Relaxed structures from a DFT study of Ni(PF3)4 adsorbed on hydroxylated α-Al2O3(0001), with 15.3 bridging OH per nm²

They can include metastable forms and reference structures, such as a clean host or a free molecule. Learned potentials proposed many of the starting structures, and made any amorphous part.

The free adsorbate (12 F, 1 Ni and 4 P atoms), relaxed in r2SCAN+rVV10:
17
pbc="F F F"
Ni 0 0 0
F -2.999 -0.031 0.94
P -2.045 -0.124 -0.29
F -2.65 -1.407 -0.938
F -2.755 0.93 -1.194
F 0.02 -2.855 -1.315
P 0.904 -1.718 -0.715
F 1.755 -2.595 0.254
F 1.939 -1.612 -1.876
F -0.232 2.535 -1.844
P 0.742 1.642 -1.016
F 1.45 2.78 -0.218
F 1.832 1.436 -2.112
F 1.15 1.467 2.531
P 0.399 0.199 2.02
F 1.274 -0.874 2.737
F -0.785 0.226 3.035

A slab (49 Al, 12 F, 21 H, 1 Ni, 84 O and 4 P atoms), relaxed in r2SCAN+rVV10 with the first 35 atoms held:
171
Lattice="12.5758 0 0 -6.2879 10.891 0 0 0 28" pbc="T T F"
Al 0.001 0 5
Al 8.085 1.556 5
Al 3.594 3.112 5
Al -0.897 4.668 5
Al 7.187 6.224 5
Al 2.696 7.78 5
Al -1.796 9.335 5
O 11.002 0.59 5.137
O 1.299 1.069 5.137
O 3.871 1.453 5.137
O 6.511 2.146 5.137
O 9.383 2.625 5.137
O -0.621 3.009 5.137
O 2.019 3.702 5.137
O 4.892 4.181 5.137
O 7.464 4.565 5.137
O -2.472 5.258 5.137
O 0.401 5.737 5.137
O 2.972 6.121 5.137
O 5.612 6.814 5.137
O -4.091 7.293 5.137
O -1.519 7.677 5.137
O 1.121 8.369 5.137
O 3.994 8.848 5.137
O 6.565 9.233 5.137
O -3.37 9.925 5.137
O -0.498 10.404 5.137
O 2.074 10.789 5.137
Al 5.391 1.038 6.002
Al 0.899 2.594 6.002
Al 8.984 4.149 6.002
Al 4.492 5.705 6.002
Al 0.001 7.261 6.002
Al -4.49 8.817 6.002
Al 3.594 10.373 6.002
Al 2.694 0.521 6.281
Al 10.781 2.075 6.281
Al 6.289 3.631 6.28
Al 1.797 5.187 6.281
Al -2.694 6.742 6.28
Al 5.39 8.299 6.281
Al 0.9 9.854 6.28
O 4.274 0.066 7.28
O 6.79 0.558 7.276
O 9.6 0.931 7.278
O -0.216 1.623 7.281
O 2.297 2.116 7.277
O 5.108 2.489 7.277
O 7.87 3.175 7.281
O 10.382 3.672 7.278
O 0.614 4.047 7.278
O 3.378 4.734 7.279
O 5.891 5.226 7.276
O 8.699 5.601 7.279
O -1.117 6.291 7.283
O 1.397 6.783 7.279
O 4.208 7.156 7.279
O 6.97 7.844 7.28
O -3.094 8.339 7.282
O -0.286 8.712 7.28
O 2.48 9.399 7.28
O 4.995 9.892 7.28
O -4.775 10.267 7.282
Al 7.185 6.222 8.146
Al -1.797 9.338 8.146
Al 0.001 0.003 8.159
Al 8.089 1.55 8.15
Al 3.594 3.111 8.152
Al -0.896 4.666 8.153
Al 2.696 7.777 8.151
Al 5.388 1.042 8.608
Al 0.897 2.597 8.615
Al 8.982 4.143 8.61
Al 4.485 5.703 8.61
Al -0.005 7.264 8.612
Al -4.494 8.821 8.61
Al 3.598 10.37 8.614
O 8.365 0.116 9.462
O 11.195 0.467 9.469
O 1.112 0.964 9.465
O 3.872 1.684 9.456
O 6.702 2.027 9.463
O 9.204 2.515 9.466
O -0.623 3.238 9.464
O 2.204 3.6 9.461
O 4.708 4.076 9.464
O 7.46 4.779 9.461
O -2.294 5.147 9.466
O 0.206 5.638 9.47
O 2.967 6.345 9.463
O 5.793 6.694 9.466
O 8.289 7.188 9.47
O -1.531 7.907 9.469
O 1.302 8.258 9.468
O 3.809 8.74 9.467
O 6.573 9.442 9.476
O -3.193 9.822 9.48
O -0.68 10.3 9.459
Al 2.698 0.555 10.4
Al 10.796 2.064 10.386
Al 6.29 3.61 10.386
Al 1.793 5.188 10.39
Al -2.707 6.743 10.368
Al 5.392 8.29 10.39
Al 0.905 9.851 10.389
Al 0.009 0.001 10.74
Al 8.075 1.568 10.721
Al 3.578 3.147 10.726
Al -0.93 4.698 10.728
Al 7.146 6.202 10.712
Al 2.674 7.799 10.723
Al -1.805 9.377 10.707
O 4.087 0.002 11.619
O 6.942 0.441 11.603
H 4.833 0.626 11.635
O 9.615 1.09 11.566
O -0.417 1.535 11.616
O 2.429 2.038 11.568
H 0.347 2.137 11.65
O 5.118 2.643 11.551
O 7.67 3.087 11.627
O -2.044 3.555 11.614
H 8.428 3.694 11.648
O 0.61 4.229 11.572
O 3.169 4.664 11.629
O 6.031 5.08 11.606
O 8.704 5.782 11.558
O -1.348 6.237 11.619
O 1.541 6.674 11.607
H -0.589 6.846 11.647
O 4.213 7.317 11.569
O -2.991 8.282 11.621
O -0.287 8.877 11.57
O 2.273 9.319 11.628
O 5.165 9.761 11.608
H 3.915 5.288 11.652
O 6.738 7.701 11.652
H 7.574 8.176 11.702
H 3.021 9.94 11.65
O -4.737 10.555 11.656
H -4.31 9.71 11.83
H 7.311 0.161 12.443
H 2.659 1.715 12.44
H -1.64 3.266 12.436
H 6.412 4.804 12.442
H 1.923 6.393 12.441
H -2.564 7.954 12.418
H 9.786 1.339 12.474
H 5.28 2.864 12.467
H 0.792 4.459 12.482
H 8.88 5.978 12.477
H 4.382 7.578 12.473
H -0.131 9.142 12.476
H 5.535 9.512 12.457
F 1.147 1.53 14.226
F 4.317 1.652 14.211
F 6.311 10.325 14.342
F -0.696 10.542 14.287
F 8.121 7.626 14.379
F -2.11 7.75 14.504
P 1.081 0.266 15.127
P 4.488 0.387 15.11
P -3.364 8.277 15.288
Ni -3.461 10.266 15.809
F 0.111 0.841 16.212
F 5.439 1.031 16.172
F -3.363 7.196 16.416
P -3.463 10.393 17.875
F 2.203 0.754 18.567
F -2.106 10.371 18.643
F -4.201 9.297 18.703

A slab (49 Al, 12 F, 21 H, 1 Ni, 84 O and 4 P atoms), relaxed in r2SCAN+rVV10 with the first 35 atoms held:
171
Lattice="12.5758 0 0 -6.2879 10.891 0 0 0 28" pbc="T T F"
Al 0.001 0 5
Al 8.085 1.556 5
Al 3.594 3.112 5
Al -0.897 4.668 5
Al 7.187 6.224 5
Al 2.696 7.78 5
Al -1.796 9.335 5
O 11.002 0.59 5.137
O 1.299 1.069 5.137
O 3.871 1.453 5.137
O 6.511 2.146 5.137
O 9.383 2.625 5.137
O -0.621 3.009 5.137
O 2.019 3.702 5.137
O 4.892 4.181 5.137
O 7.464 4.565 5.137
O -2.472 5.258 5.137
O 0.401 5.737 5.137
O 2.972 6.121 5.137
O 5.612 6.814 5.137
O -4.091 7.293 5.137
O -1.519 7.677 5.137
O 1.121 8.369 5.137
O 3.994 8.848 5.137
O 6.565 9.233 5.137
O -3.37 9.925 5.137
O -0.498 10.404 5.137
O 2.074 10.789 5.137
Al 5.391 1.038 6.002
Al 0.899 2.594 6.002
Al 8.984 4.149 6.002
Al 4.492 5.705 6.002
Al 0.001 7.261 6.002
Al -4.49 8.817 6.002
Al 3.594 10.373 6.002
Al 2.696 0.519 6.28
Al 10.78 2.075 6.281
Al 6.289 3.631 6.281
Al 1.797 5.187 6.281
Al -2.694 6.742 6.281
Al 5.39 8.298 6.281
Al 0.899 9.854 6.281
O 4.276 0.066 7.281
O 6.789 0.559 7.278
O 9.598 0.933 7.279
O -0.216 1.621 7.281
O 2.297 2.115 7.278
O 5.106 2.489 7.278
O 7.869 3.177 7.28
O 10.382 3.671 7.278
O 0.615 4.045 7.279
O 3.376 4.733 7.281
O 5.89 5.227 7.278
O 8.699 5.601 7.279
O -1.114 6.289 7.281
O 1.399 6.783 7.279
O 4.208 7.156 7.28
O 6.97 7.845 7.281
O -3.092 8.338 7.278
O -0.283 8.712 7.279
O 2.479 9.4 7.281
O 4.992 9.894 7.278
O -4.775 10.268 7.279
Al -6.288 10.889 8.15
Al 8.086 1.555 8.151
Al 3.594 3.111 8.15
Al -0.897 4.667 8.152
Al 7.187 6.222 8.151
Al 2.696 7.778 8.152
Al -1.795 9.334 8.151
Al 5.388 1.038 8.611
Al 0.895 2.595 8.611
Al 8.981 4.151 8.612
Al 4.489 5.707 8.612
Al -0.002 7.262 8.613
Al -4.494 8.817 8.611
Al 3.59 10.373 8.612
O 8.36 0.121 9.464
O 11.185 0.477 9.467
O 1.113 0.965 9.465
O 3.867 1.676 9.463
O 6.695 2.034 9.465
O 9.197 2.521 9.466
O -0.623 3.233 9.463
O 2.201 3.587 9.472
O 4.705 4.075 9.463
O 7.462 4.789 9.463
O -2.289 5.146 9.469
O 0.214 5.632 9.467
O 2.97 6.344 9.465
O 5.796 6.702 9.468
O 8.299 7.188 9.467
O -1.521 7.9 9.465
O 1.305 8.258 9.469
O 3.807 8.744 9.468
O 6.562 9.456 9.461
O -3.185 9.813 9.465
O -0.684 10.3 9.467
Al 2.695 0.517 10.379
Al 10.78 2.074 10.386
Al 6.289 3.629 10.385
Al 1.797 5.186 10.389
Al -2.694 6.741 10.389
Al 5.391 8.297 10.389
Al 0.9 9.853 10.388
Al 12.555 0.02 10.72
Al 8.063 1.577 10.721
Al 3.573 3.131 10.72
Al -0.921 4.688 10.723
Al 7.164 6.243 10.723
Al 2.673 7.8 10.725
Al -1.819 9.355 10.722
O 6.934 0.446 11.605
H 4.834 0.601 11.628
O 9.603 1.1 11.57
O -0.422 1.544 11.618
O 2.453 2 11.629
H 0.323 2.167 11.638
O 5.115 2.652 11.56
O 7.659 3.097 11.629
O -2.043 3.555 11.612
O 0.622 4.212 11.571
O 3.173 4.652 11.623
O 6.034 5.112 11.602
H 3.928 5.266 11.645
O 8.705 5.767 11.568
O -1.321 6.209 11.629
O 1.548 6.667 11.611
O 4.214 7.325 11.573
O 6.764 7.765 11.629
O -2.943 8.226 11.613
H 7.518 8.378 11.647
O -0.279 8.881 11.57
O 2.27 9.321 11.631
O 5.146 9.781 11.614
O -4.761 10.433 11.554
O -2.215 10.885 11.622
H 8.41 3.714 11.653
H -0.568 6.824 11.65
H 3.021 9.939 11.654
H 7.312 0.172 12.443
H 2.902 1.674 12.414
H -1.644 3.275 12.439
H 6.403 4.833 12.443
H 1.932 6.386 12.445
H -2.55 7.943 12.442
H 5.544 9.5 12.441
H 9.765 1.37 12.473
H 5.304 2.888 12.468
H 0.772 4.482 12.476
H 8.873 6.021 12.475
H 4.378 7.594 12.476
H -0.105 9.133 12.476
H -4.593 10.65 12.47
F 4.603 4.269 14.23
F 0.53 0.516 14.289
F 5.263 0.984 14.253
F 0.042 2.843 14.288
F 2.366 5.046 14.458
F -2.756 10.281 14.556
P 0.827 1.794 15.132
P 4.073 0.693 15.217
P 3.368 4.079 15.164
Ni 2.756 2.195 15.762
F -0.263 1.565 16.231
F 3.824 5.064 16.292
F 4.899 0.015 16.36
P 2.722 2.225 17.832
F 2.021 1.063 18.599
F 4.069 2.228 18.617
F 2.036 3.419 18.565

A slab (49 Al, 12 F, 21 H, 1 Ni, 84 O and 4 P atoms), relaxed in r2SCAN+rVV10 with the first 35 atoms held:
171
Lattice="12.5758 0 0 -6.2879 10.891 0 0 0 28" pbc="T T F"
Al 0.001 0 5
Al 8.085 1.556 5
Al 3.594 3.112 5
Al -0.897 4.668 5
Al 7.187 6.224 5
Al 2.696 7.78 5
Al -1.796 9.335 5
O 11.002 0.59 5.137
O 1.299 1.069 5.137
O 3.871 1.453 5.137
O 6.511 2.146 5.137
O 9.383 2.625 5.137
O -0.621 3.009 5.137
O 2.019 3.702 5.137
O 4.892 4.181 5.137
O 7.464 4.565 5.137
O -2.472 5.258 5.137
O 0.401 5.737 5.137
O 2.972 6.121 5.137
O 5.612 6.814 5.137
O -4.091 7.293 5.137
O -1.519 7.677 5.137
O 1.121 8.369 5.137
O 3.994 8.848 5.137
O 6.565 9.233 5.137
O -3.37 9.925 5.137
O -0.498 10.404 5.137
O 2.074 10.789 5.137
Al 5.391 1.038 6.002
Al 0.899 2.594 6.002
Al 8.984 4.149 6.002
Al 4.492 5.705 6.002
Al 0.001 7.261 6.002
Al -4.49 8.817 6.002
Al 3.594 10.373 6.002
Al 2.696 0.519 6.281
Al 10.78 2.075 6.281
Al 6.289 3.631 6.281
Al 1.797 5.187 6.281
Al -2.694 6.743 6.281
Al 5.39 8.298 6.281
Al 0.899 9.854 6.281
O 4.276 0.066 7.281
O 6.789 0.559 7.278
O 9.598 0.933 7.279
O -0.216 1.621 7.28
O 2.297 2.115 7.278
O 5.106 2.489 7.279
O 7.869 3.177 7.28
O 10.382 3.671 7.278
O 0.615 4.045 7.279
O 3.376 4.733 7.281
O 5.89 5.227 7.278
O 8.7 5.601 7.279
O -1.114 6.289 7.281
O 1.399 6.783 7.279
O 4.208 7.156 7.28
O 6.97 7.845 7.281
O -3.092 8.338 7.278
O -0.283 8.712 7.279
O 2.479 9.4 7.281
O 4.992 9.894 7.278
O -4.775 10.268 7.279
Al -6.288 10.889 8.15
Al 8.086 1.555 8.15
Al 3.594 3.111 8.15
Al -0.897 4.667 8.151
Al 7.187 6.222 8.151
Al 2.696 7.778 8.152
Al -1.795 9.334 8.151
Al 5.388 1.038 8.611
Al 0.895 2.595 8.611
Al 8.981 4.151 8.611
Al 4.489 5.707 8.612
Al -0.002 7.262 8.612
Al -4.494 8.817 8.611
Al 3.591 10.373 8.612
O 8.36 0.121 9.464
O 11.185 0.477 9.467
O 1.113 0.966 9.465
O 3.867 1.676 9.463
O 6.696 2.034 9.465
O 9.197 2.521 9.466
O -0.623 3.233 9.463
O 2.201 3.587 9.472
O 4.705 4.075 9.463
O 7.462 4.789 9.463
O -2.288 5.146 9.468
O 0.214 5.632 9.466
O 2.97 6.344 9.465
O 5.796 6.702 9.468
O 8.299 7.188 9.467
O -1.521 7.9 9.465
O 1.305 8.258 9.469
O 3.807 8.744 9.468
O 6.562 9.456 9.462
O -3.185 9.813 9.465
O -0.684 10.3 9.467
Al 2.695 0.517 10.379
Al 10.78 2.073 10.386
Al 6.289 3.63 10.385
Al 1.798 5.186 10.389
Al -2.693 6.741 10.389
Al 5.391 8.297 10.389
Al 0.9 9.853 10.388
Al 12.556 0.02 10.72
Al 8.063 1.577 10.721
Al 3.573 3.131 10.721
Al -0.92 4.688 10.722
Al 7.164 6.243 10.723
Al 2.673 7.8 10.725
Al -1.819 9.355 10.722
O 6.934 0.446 11.605
H 4.834 0.6 11.629
O 9.603 1.1 11.569
O -0.422 1.543 11.618
O 2.454 1.999 11.63
H 0.323 2.167 11.639
O 5.115 2.653 11.56
O 7.659 3.097 11.629
O -2.043 3.555 11.612
O 0.622 4.212 11.57
O 3.173 4.652 11.623
O 6.035 5.112 11.601
H 3.928 5.266 11.644
O 8.706 5.767 11.568
O -1.321 6.209 11.629
O 1.548 6.667 11.611
O 4.214 7.325 11.572
O 6.764 7.765 11.629
O -2.943 8.226 11.612
H 7.518 8.378 11.647
O -0.278 8.88 11.569
O 2.27 9.321 11.63
O 5.146 9.78 11.614
O -4.761 10.433 11.555
O -2.215 10.885 11.623
H 8.41 3.714 11.653
H -0.567 6.823 11.65
H 3.021 9.939 11.654
H 7.313 0.171 12.443
H 2.907 1.671 12.412
H -1.643 3.275 12.439
H 6.402 4.834 12.443
H 1.931 6.386 12.445
H -2.551 7.943 12.442
H 5.544 9.499 12.441
H 9.765 1.37 12.473
H 5.306 2.885 12.468
H 0.772 4.483 12.476
H 8.873 6.02 12.475
H 4.378 7.594 12.476
H -0.105 9.132 12.476
H -4.594 10.655 12.47
F 4.599 4.313 14.227
F 0.568 0.541 14.289
F 5.268 1.05 14.254
F 0.054 2.862 14.284
F 2.358 5.082 14.449
F -2.727 10.33 14.591
P 0.844 1.822 15.135
P 4.095 0.752 15.236
P 3.366 4.127 15.164
Ni 2.764 2.244 15.777
F -0.252 1.58 16.224
F 3.818 5.125 16.281
F 4.943 0.095 16.374
P 2.72 2.287 17.846
F 1.921 1.191 18.615
F 4.057 2.184 18.641
F 2.13 3.536 18.57

A slab (49 Al, 12 F, 21 H, 1 Ni, 84 O and 4 P atoms), relaxed in r2SCAN+rVV10 with the first 35 atoms held:
171
Lattice="12.5758 0 0 -6.2879 10.891 0 0 0 28" pbc="T T F"
Al 0.001 0 5
Al 8.085 1.556 5
Al 3.594 3.112 5
Al -0.897 4.668 5
Al 7.187 6.224 5
Al 2.696 7.78 5
Al -1.796 9.335 5
O 11.002 0.59 5.137
O 1.299 1.069 5.137
O 3.871 1.453 5.137
O 6.511 2.146 5.137
O 9.383 2.625 5.137
O -0.621 3.009 5.137
O 2.019 3.702 5.137
O 4.892 4.181 5.137
O 7.464 4.565 5.137
O -2.472 5.258 5.137
O 0.401 5.737 5.137
O 2.972 6.121 5.137
O 5.612 6.814 5.137
O -4.091 7.293 5.137
O -1.519 7.677 5.137
O 1.121 8.369 5.137
O 3.994 8.848 5.137
O 6.565 9.233 5.137
O -3.37 9.925 5.137
O -0.498 10.404 5.137
O 2.074 10.789 5.137
Al 5.391 1.038 6.002
Al 0.899 2.594 6.002
Al 8.984 4.149 6.002
Al 4.492 5.705 6.002
Al 0.001 7.261 6.002
Al -4.49 8.817 6.002
Al 3.594 10.373 6.002
Al 2.696 0.519 6.28
Al 10.78 2.075 6.281
Al 6.289 3.631 6.281
Al 1.797 5.187 6.281
Al -2.694 6.742 6.281
Al 5.39 8.299 6.281
Al 0.899 9.854 6.281
O 4.275 0.065 7.28
O 6.789 0.559 7.277
O 9.597 0.933 7.279
O -0.216 1.621 7.28
O 2.297 2.115 7.277
O 5.106 2.489 7.278
O 7.869 3.178 7.28
O 10.382 3.671 7.278
O 0.614 4.045 7.279
O 3.377 4.733 7.28
O 5.891 5.227 7.278
O 8.7 5.601 7.279
O -1.114 6.289 7.281
O 1.399 6.783 7.28
O 4.208 7.157 7.28
O 6.97 7.845 7.281
O -3.092 8.338 7.278
O -0.283 8.712 7.28
O 2.478 9.4 7.281
O 4.992 9.894 7.278
O -4.775 10.268 7.279
Al 3.594 3.11 8.149
Al 8.085 1.555 8.15
Al -0.898 4.666 8.151
Al 7.188 6.222 8.151
Al 2.696 7.778 8.153
Al -1.795 9.334 8.151
Al -6.287 10.889 8.151
Al 5.387 1.038 8.611
Al 0.895 2.593 8.611
Al 8.98 4.15 8.612
Al 4.489 5.705 8.611
Al -0.003 7.263 8.612
Al -4.493 8.817 8.611
Al 3.59 10.375 8.612
O 8.359 0.12 9.464
O 11.186 0.478 9.467
O 1.112 0.964 9.466
O 3.868 1.676 9.463
O 6.694 2.037 9.463
O 9.197 2.52 9.466
O -0.623 3.232 9.462
O 2.203 3.588 9.464
O 4.705 4.076 9.464
O 7.462 4.788 9.464
O -2.288 5.145 9.469
O 0.214 5.634 9.466
O 2.971 6.345 9.465
O 5.797 6.701 9.466
O 8.299 7.188 9.467
O -1.522 7.899 9.464
O 1.304 8.255 9.477
O 3.804 8.746 9.467
O 6.563 9.456 9.462
O -3.188 9.812 9.468
O -0.686 10.298 9.462
Al 2.696 0.516 10.387
Al 10.78 2.073 10.388
Al 6.288 3.629 10.386
Al 1.797 5.184 10.379
Al -2.693 6.74 10.389
Al 5.391 8.297 10.381
Al 0.897 9.854 10.39
Al 12.553 0.02 10.723
Al 8.063 1.577 10.72
Al 3.569 3.129 10.719
Al -0.919 4.686 10.723
Al 7.164 6.244 10.722
Al 2.674 7.801 10.728
Al -1.819 9.354 10.721
O 6.925 0.45 11.587
H 4.823 0.599 11.643
O 9.602 1.097 11.565
O -0.424 1.54 11.63
O 2.445 1.997 11.609
O 5.11 2.658 11.569
O 7.66 3.097 11.629
O -2.044 3.554 11.611
O 0.624 4.211 11.562
O 3.172 4.652 11.62
O 6.038 5.112 11.611
H 3.932 5.258 11.644
O 8.704 5.767 11.57
O -1.321 6.206 11.63
O 1.567 6.661 11.636
O 4.219 7.323 11.564
O 6.761 7.765 11.626
O -2.94 8.221 11.614
O -0.277 8.882 11.569
O 2.271 9.32 11.642
O 5.139 9.778 11.608
O -4.769 10.432 11.567
O -2.219 10.876 11.627
H 0.329 2.156 11.652
H 8.414 3.711 11.652
H -0.572 6.826 11.656
H 7.512 8.382 11.651
H 3.022 9.939 11.655
H 7.264 0.195 12.445
H 2.843 1.713 12.435
H -1.65 3.268 12.438
H 6.438 4.824 12.435
H 2.031 6.307 12.4
H -2.537 7.939 12.439
H 5.525 9.5 12.443
H 9.778 1.336 12.474
H 5.271 2.926 12.473
H 0.786 4.476 12.466
H 8.869 6.035 12.474
H 4.431 7.607 12.452
H -0.131 9.156 12.474
H -4.601 10.688 12.473
F -0.541 7.656 14.314
F 3.371 10.321 14.308
F 0.606 5.582 14.38
F 3.805 5.618 14.401
F 1.002 10.358 14.396
F 4.992 7.651 14.54
P 0.475 6.894 15.217
P 2.217 9.806 15.217
P 3.892 6.864 15.33
Ni 2.174 7.856 15.903
F 8.556 0.061 16.279
F -0.546 6.359 16.271
F 4.822 6.255 16.426
P 2.1 7.895 17.971
F 0.716 7.897 18.688
F 2.745 9.091 18.737
F 2.763 6.736 18.777

The free adsorbate (12 F, 1 Ni and 4 P atoms), relaxed in r2SCAN+rVV10:
17
pbc="F F F"
Ni 0 0 -0.005
F 1.461 2.263 -1.622
P 1.659 0.99 -0.744
F 2.65 0.233 -1.681
F 2.707 1.574 0.253
F 1.328 -2.529 -1.315
P 0.061 -1.984 -0.587
F -1.01 -2.526 -1.584
F -0.066 -3.102 0.494
F 1.334 0.427 2.807
P 0.003 0.11 2.06
F -0.902 1.164 2.77
F -0.423 -1.138 2.894
F -2.713 1.56 0.264
P -1.722 0.884 -0.733
F -2.757 0.016 -1.513
F -1.611 2.057 -1.756
